Relaxed structures from a DFT study of a free-standing (011) film of 8 cation layers cut from polar orthorhombic (Pca21) Hf0.5Zr0.5O2; polar axis c, Hf and Zr in alternate planes, with 1 × (O²⁻ added on the positive face and O²⁻ taken off on the negative face) per 37 Å² cell

They can include metastable forms, forms that only their symmetry keeps from distorting, and reference structures, such as a clean host or a free molecule. Many lattices were held, and may come from another functional. Learned potentials proposed many of the starting structures, and made any amorphous part.

A film (8 Hf, 32 O and 8 Zr atoms), relaxed in r2SCAN+rVV10:
48
Lattice="5.2481 0 0 0.0182 7.1418 0 0 0 27.9" pbc="T T F"
O 4.62 5.154 6.985
O 0.051 1.566 7.208
O 1.901 5.929 7.704
Hf 0.145 6.824 7.846
Zr 4.833 3.432 7.853
O 3.013 3.259 8.69
O 3.894 6.919 9.294
O 0.531 4.226 9.401
Zr 2.367 5.304 9.517
O 1.202 0.143 9.687
Hf 2.782 1.545 9.899
O 4.665 1.985 10.458
O 3.872 5.105 11.099
O 1.956 2.714 11.229
Zr 5.038 7.024 11.341
Hf 0.107 3.624 11.485
O 1.304 5.463 11.457
O 3.05 0.445 11.796
O 0.428 1.113 12.829
O 3.895 3.372 12.973
Hf 2.743 5.238 13.002
Zr 2.357 1.796 13.216
O 1.218 3.756 13.345
O 4.619 5.991 13.405
O 2.052 6.732 14.194
Hf 0.14 0.034 14.813
O 3.84 1.622 14.777
Zr 5.014 3.482 14.843
O 1.246 1.96 15.135
O 3.136 4.383 15.157
O 0.513 5.127 15.833
O 3.91 6.931 16.428
Hf 2.743 1.725 16.572
Zr 2.355 5.325 16.673
O 1.303 0.137 16.841
O 4.522 2.777 16.984
O 1.893 3.343 17.603
Zr 5.028 7.004 18.144
O 3.257 1.001 18.538
O 3.813 5.236 18.472
Hf 0.045 3.483 18.709
O 1.066 5.444 18.784
O 0.572 1.408 19.25
Hf 2.569 4.997 20.075
Zr 2.389 1.618 20.162
O 3.787 3.255 20.171
O 1.312 3.49 20.51
O 2.643 6.837 20.915

A film (8 Hf, 32 O and 8 Zr atoms), relaxed in r2SCAN+rVV10:
48
Lattice="5.2481 0 0 0.0182 7.1418 0 0 0 27.8" pbc="T T F"
O 5.256 5.644 7.005
O 3.907 1.847 7.409
O 1.14 2.082 7.747
Hf 5.162 0.345 7.843
Zr 4.995 3.718 7.753
O 3.161 3.936 8.633
O 3.676 7.033 9.13
Hf 2.645 1.857 9.217
O 0.596 4.342 9.382
O 1.147 0.115 9.458
Zr 2.364 5.475 9.74
O 4.501 2.014 10.286
O 1.902 2.617 10.938
O 3.883 5.179 11.053
Zr 4.926 0.001 11.253
Hf 0.098 3.595 11.346
O 1.244 5.549 11.467
O 3.051 0.273 11.956
O 0.435 1.086 12.72
O 3.862 3.396 12.819
Hf 2.74 5.325 13.018
Zr 2.373 1.851 13.081
O 1.213 3.742 13.159
O 4.641 5.887 13.491
O 2.02 6.671 14.312
O 3.833 1.675 14.641
Zr 5 3.568 14.72
Hf 0.103 0.091 14.781
O 1.235 2.021 14.981
O 3.066 4.33 15.079
O 0.441 5.143 15.844
O 3.872 7.009 16.333
Hf 2.718 1.82 16.453
Zr 2.317 5.417 16.55
O 1.246 0.239 16.747
O 4.523 2.799 16.862
O 1.879 3.403 17.513
Zr 4.992 7.085 18.061
O 3.784 5.302 18.344
O 3.211 1.075 18.419
Hf 0.024 3.56 18.581
O 1.047 5.526 18.669
O 0.532 1.481 19.165
Zr 2.365 1.699 20.049
Hf 2.549 5.071 19.958
O 3.765 3.331 20.05
O 1.285 3.571 20.391
O 2.637 6.913 20.795
